Relaxed structures from a DFT study of cyclo[C(CH2CH3)CH2CH2CH2CHCH] adsorbed on Ru(10-11)

They can include metastable forms and reference structures, such as a clean host or a free molecule. Learned potentials proposed many of the starting structures, and made any amorphous part.

A slab (C8H13Ru56), relaxed in rev-vdW-DF2 with the first 28 atoms held:
77
Lattice="9.7555 0 0 -4.8777 9.4871 0 0 0 25" pbc="T T F"
Ru 3.493 0 6
Ru 8.371 1.355 6
Ru 3.493 2.711 6
Ru -1.385 4.066 6
Ru 3.493 5.421 6
Ru -1.385 6.777 6
Ru 3.493 8.132 6
Ru 0.866 0 6.343
Ru 5.743 1.355 6.343
Ru 0.866 2.711 6.343
Ru 5.744 4.066 6.343
Ru 0.866 5.421 6.343
Ru 5.744 6.777 6.343
Ru 0.866 8.132 6.343
Ru 7.241 0 8.058
Ru 2.363 1.355 8.058
Ru 7.241 2.711 8.058
Ru 2.363 4.066 8.058
Ru -2.515 5.421 8.058
Ru 2.363 6.777 8.058
Ru -2.515 8.132 8.058
Ru 4.614 0 8.401
Ru -0.264 1.355 8.401
Ru 4.614 2.711 8.401
Ru -0.264 4.066 8.401
Ru 4.614 5.421 8.401
Ru -0.264 6.777 8.401
Ru 4.614 8.132 8.401
Ru 6.112 1.361 10.134
Ru 1.227 0.005 10.174
Ru 1.226 2.716 10.169
Ru 6.094 4.07 10.15
Ru 1.22 5.425 10.151
Ru 6.103 6.788 10.158
Ru 1.22 8.145 10.151
Ru 8.373 0.005 10.482
Ru 3.468 1.358 10.487
Ru -1.387 2.722 10.483
Ru 3.461 4.062 10.493
Ru -1.406 5.43 10.484
Ru 3.475 6.778 10.482
Ru -1.419 8.145 10.5
Ru 5.029 0 12.132
Ru 0.132 1.358 12.148
Ru 5.029 2.717 12.126
Ru 0.127 4.092 12.147
Ru 4.997 5.408 12.143
Ru 0.13 6.793 12.133
Ru 5 8.126 12.145
Ru 7.21 1.361 12.404
Ru 7.22 4.068 12.422
Ru 2.338 5.457 12.423
Ru -2.535 6.755 12.447
Ru 2.351 8.136 12.426
Ru 2.393 2.743 12.521
Ru -2.476 9.478 12.55
H -0.428 1.357 14.034
H -1.796 6.632 14.361
C 2.847 1.388 14.516
H 3.939 1.417 14.594
C 2.225 0.086 14.718
C 2.146 2.648 14.654
H 0.193 3.517 15.006
H 2.791 3.481 14.967
H -0.705 8.671 15.01
H 5.123 8.701 14.992
C 0.016 1.358 15.084
C 0.825 0.093 15.329
C 0.789 2.643 15.326
C -2.151 7.102 15.324
H -3.232 6.946 15.431
C -1.731 8.564 15.404
H 8.847 1.338 15.686
H -1.638 6.491 16.083
H 0.944 2.757 16.419
H -3.933 9.463 16.428
H -1.688 8.853 16.475

A slab (C8H13Ru56), relaxed in rev-vdW-DF2 with the first 28 atoms held:
77
Lattice="9.7555 0 0 -4.8777 9.4871 0 0 0 25" pbc="T T F"
Ru 3.493 0 6
Ru 8.371 1.355 6
Ru 3.493 2.711 6
Ru -1.385 4.066 6
Ru 3.493 5.421 6
Ru -1.385 6.777 6
Ru 3.493 8.132 6
Ru 0.866 0 6.343
Ru 5.743 1.355 6.343
Ru 0.866 2.711 6.343
Ru 5.744 4.066 6.343
Ru 0.866 5.421 6.343
Ru 5.744 6.777 6.343
Ru 0.866 8.132 6.343
Ru 7.241 0 8.058
Ru 2.363 1.355 8.058
Ru 7.241 2.711 8.058
Ru 2.363 4.066 8.058
Ru -2.515 5.421 8.058
Ru 2.363 6.777 8.058
Ru -2.515 8.132 8.058
Ru 4.614 0 8.401
Ru -0.264 1.355 8.401
Ru 4.614 2.711 8.401
Ru -0.264 4.066 8.401
Ru 4.614 5.421 8.401
Ru -0.264 6.777 8.401
Ru 4.614 8.132 8.401
Ru 1.216 2.712 10.145
Ru 6.098 6.794 10.123
Ru -3.646 9.484 10.141
Ru 6.098 1.355 10.159
Ru 6.103 4.077 10.159
Ru 1.223 5.436 10.155
Ru 1.222 8.138 10.168
Ru 8.359 0.012 10.481
Ru 3.476 1.357 10.499
Ru 8.342 2.722 10.483
Ru 3.472 4.061 10.48
Ru -1.413 5.442 10.496
Ru 3.481 6.779 10.479
Ru -1.409 8.14 10.484
Ru 0.127 1.371 12.137
Ru 5.012 2.722 12.144
Ru 0.144 4.059 12.126
Ru 4.991 5.422 12.135
Ru 5.019 8.134 12.14
Ru 5.034 0.015 12.19
Ru 0.158 6.767 12.181
Ru 7.244 1.366 12.43
Ru 2.339 2.745 12.412
Ru 7.226 4.055 12.431
Ru 2.372 5.416 12.428
Ru 2.408 8.136 12.434
Ru -2.527 6.735 12.517
Ru 2.359 0.04 12.553
C -1.154 7.346 14.096
C -1.132 8.827 14.056
H -0.133 6.849 14.2
H -0.073 9.247 14.172
H 1.831 0.491 14.319
H -1.417 4.627 14.442
C -2.272 6.607 14.664
H 5.568 7.645 14.848
C 2.765 0.088 14.925
C -2.016 5.206 15.189
H 3.206 1.021 15.305
H 6.772 4.687 15.304
C -3.303 7.406 15.469
C -2.726 8.707 16.027
H 6.078 6.777 16.294
H -0.248 5.634 16.398
C -1.243 5.177 16.515
H -3.508 9.274 16.557
H -1.928 8.48 16.756
H -1.103 4.142 16.861
H -1.781 5.727 17.303

A slab (C8H13Ru56), relaxed in rev-vdW-DF2 with the first 28 atoms held:
77
Lattice="9.7555 0 0 -4.8777 9.4871 0 0 0 25" pbc="T T F"
Ru 3.493 0 6
Ru 8.371 1.355 6
Ru 3.493 2.711 6
Ru -1.385 4.066 6
Ru 3.493 5.421 6
Ru -1.385 6.777 6
Ru 3.493 8.132 6
Ru 0.866 0 6.343
Ru 5.743 1.355 6.343
Ru 0.866 2.711 6.343
Ru 5.744 4.066 6.343
Ru 0.866 5.421 6.343
Ru 5.744 6.777 6.343
Ru 0.866 8.132 6.343
Ru 7.241 0 8.058
Ru 2.363 1.355 8.058
Ru 7.241 2.711 8.058
Ru 2.363 4.066 8.058
Ru -2.515 5.421 8.058
Ru 2.363 6.777 8.058
Ru -2.515 8.132 8.058
Ru 4.614 0 8.401
Ru -0.264 1.355 8.401
Ru 4.614 2.711 8.401
Ru -0.264 4.066 8.401
Ru 4.614 5.421 8.401
Ru -0.264 6.777 8.401
Ru 4.614 8.132 8.401
Ru 6.1 1.368 10.146
Ru 6.1 4.072 10.142
Ru 6.102 6.78 10.147
Ru 1.218 0.005 10.156
Ru 1.222 2.722 10.159
Ru 1.226 5.426 10.159
Ru 1.213 8.136 10.158
Ru 8.347 0.005 10.482
Ru 3.469 1.36 10.488
Ru -1.367 2.74 10.513
Ru 3.46 4.068 10.478
Ru -1.378 5.405 10.505
Ru 3.473 6.783 10.486
Ru -1.405 8.139 10.484
Ru 5.01 0.014 12.147
Ru 0.131 1.331 12.149
Ru 5.008 2.715 12.137
Ru 5.009 5.422 12.138
Ru 0.12 6.813 12.147
Ru 5.008 8.131 12.142
Ru 0.103 4.093 12.277
Ru 7.202 1.362 12.409
Ru 7.192 4.071 12.415
Ru 2.399 5.474 12.447
Ru -2.558 6.784 12.415
Ru 2.353 8.153 12.421
Ru -2.527 9.459 12.426
Ru 2.407 2.67 12.494
H -0.237 1.426 14.176
H 0.036 6.53 14.194
C 1.495 4.164 14.274
H 2.122 5.112 14.389
C 0.062 4.351 14.465
C 2.195 2.935 14.606
H -1.47 5.824 14.84
H 3.246 3.083 14.89
C -0.369 5.747 14.9
H 8.031 3.221 14.953
C -0.032 1.882 15.19
H 1.902 0.904 15.293
C -0.662 3.264 15.261
C 1.466 1.907 15.449
H -0.542 1.189 15.879
H -0.668 3.573 16.326
C 0.126 6.181 16.285
H 1.226 6.156 16.339
H 1.632 2.154 16.518
H -0.197 7.211 16.496
H -0.271 5.534 17.081

A slab (C8H13Ru56), relaxed in rev-vdW-DF2 with the first 28 atoms held:
77
Lattice="9.7555 0 0 -4.8777 9.4871 0 0 0 25" pbc="T T F"
Ru 3.493 0 6
Ru 8.371 1.355 6
Ru 3.493 2.711 6
Ru -1.385 4.066 6
Ru 3.493 5.421 6
Ru -1.385 6.777 6
Ru 3.493 8.132 6
Ru 0.866 0 6.343
Ru 5.743 1.355 6.343
Ru 0.866 2.711 6.343
Ru 5.744 4.066 6.343
Ru 0.866 5.421 6.343
Ru 5.744 6.777 6.343
Ru 0.866 8.132 6.343
Ru 7.241 0 8.058
Ru 2.363 1.355 8.058
Ru 7.241 2.711 8.058
Ru 2.363 4.066 8.058
Ru -2.515 5.421 8.058
Ru 2.363 6.777 8.058
Ru -2.515 8.132 8.058
Ru 4.614 0 8.401
Ru -0.264 1.355 8.401
Ru 4.614 2.711 8.401
Ru -0.264 4.066 8.401
Ru 4.614 5.421 8.401
Ru -0.264 6.777 8.401
Ru 4.614 8.132 8.401
Ru 6.107 1.365 10.145
Ru 1.218 2.713 10.15
Ru 6.102 6.788 10.145
Ru 1.212 8.142 10.142
Ru 1.232 0.003 10.15
Ru 6.096 4.074 10.15
Ru 1.223 5.428 10.161
Ru 3.504 1.346 10.499
Ru 8.354 2.715 10.489
Ru 3.47 4.072 10.487
Ru -1.391 5.429 10.489
Ru 3.465 6.795 10.493
Ru -1.378 8.138 10.498
Ru 3.463 9.476 10.493
Ru 0.133 1.351 12.137
Ru 5.007 2.743 12.146
Ru 0.132 4.056 12.146
Ru 5.022 5.429 12.138
Ru 4.993 0.033 12.197
Ru 0.122 6.755 12.168
Ru 5.017 8.129 12.152
Ru 2.326 0.008 12.425
Ru 7.257 1.407 12.422
Ru 2.338 2.699 12.424
Ru 7.219 4.082 12.422
Ru 2.385 5.373 12.434
Ru -2.551 6.782 12.419
Ru 2.414 8.106 12.52
H 0.138 7.088 14.214
C 0.782 8.02 14.222
C 0.055 9.278 14.339
H 7.488 1.313 14.394
H 2.127 5.663 14.402
H -1.025 9.12 14.52
C 2.148 7.839 14.667
H 5.128 1.834 15.044
H 3.632 6.337 15.128
C 2.536 6.442 15.121
C 5.517 0.831 15.285
C 7.04 0.84 15.319
H 3.854 8.964 15.369
C 2.763 8.941 15.524
H 7.398 1.526 16.104
H 5.159 0.592 16.308
C 1.938 6.014 16.471
H 0.84 6.092 16.456
H 2.604 8.67 16.588
H 2.203 4.97 16.69
H 2.318 6.639 17.292

A slab (C8H13Ru56), relaxed in rev-vdW-DF2 with the first 28 atoms held:
77
Lattice="9.7555 0 0 -4.8777 9.4871 0 0 0 25" pbc="T T F"
Ru 3.493 0 6
Ru 8.371 1.355 6
Ru 3.493 2.711 6
Ru -1.385 4.066 6
Ru 3.493 5.421 6
Ru -1.385 6.777 6
Ru 3.493 8.132 6
Ru 0.866 0 6.343
Ru 5.743 1.355 6.343
Ru 0.866 2.711 6.343
Ru 5.744 4.066 6.343
Ru 0.866 5.421 6.343
Ru 5.744 6.777 6.343
Ru 0.866 8.132 6.343
Ru 7.241 0 8.058
Ru 2.363 1.355 8.058
Ru 7.241 2.711 8.058
Ru 2.363 4.066 8.058
Ru -2.515 5.421 8.058
Ru 2.363 6.777 8.058
Ru -2.515 8.132 8.058
Ru 4.614 0 8.401
Ru -0.264 1.355 8.401
Ru 4.614 2.711 8.401
Ru -0.264 4.066 8.401
Ru 4.614 5.421 8.401
Ru -0.264 6.777 8.401
Ru 4.614 8.132 8.401
Ru 6.104 1.361 10.128
Ru 6.108 6.784 10.143
Ru 1.224 0.007 10.159
Ru 1.216 2.715 10.157
Ru 6.092 4.071 10.152
Ru 1.219 5.432 10.162
Ru 1.225 8.147 10.164
Ru 8.364 0.009 10.475
Ru 3.473 1.335 10.499
Ru 8.352 2.726 10.485
Ru 3.465 4.064 10.485
Ru -1.4 5.434 10.5
Ru 3.477 6.779 10.475
Ru -1.403 8.129 10.487
Ru 5.002 2.71 12.139
Ru 5.003 5.416 12.136
Ru 4.998 8.13 12.143
Ru 0.113 1.374 12.153
Ru 0.126 4.073 12.15
Ru 0.167 6.792 12.183
Ru 0.123 9.433 12.205
Ru 7.212 1.359 12.404
Ru 2.34 2.744 12.423
Ru 7.211 4.059 12.427
Ru 2.374 5.412 12.431
Ru -2.541 6.737 12.448
Ru 2.42 8.136 12.433
Ru 2.356 0.049 12.535
C -0.387 8.281 14.029
H 0.041 7.204 14.074
C -1.875 8.202 14.103
H -2.317 7.152 14.333
H 5.218 8.215 14.516
H -0.206 1.24 14.613
H 4.718 1.51 14.55
C -2.655 9.272 14.706
H 1.324 9.087 15.118
C -4.036 8.913 15.231
C 0.232 8.994 15.241
C 4.468 0.881 15.428
C -0.078 0.605 15.515
H 2.499 1.796 15.47
C 2.949 0.794 15.59
H 8.675 0.258 15.811
H 0.053 8.378 16.147
H -3.907 8.322 16.163
H 0.31 1.253 16.315
H 4.898 1.387 16.308
H 2.73 0.493 16.637
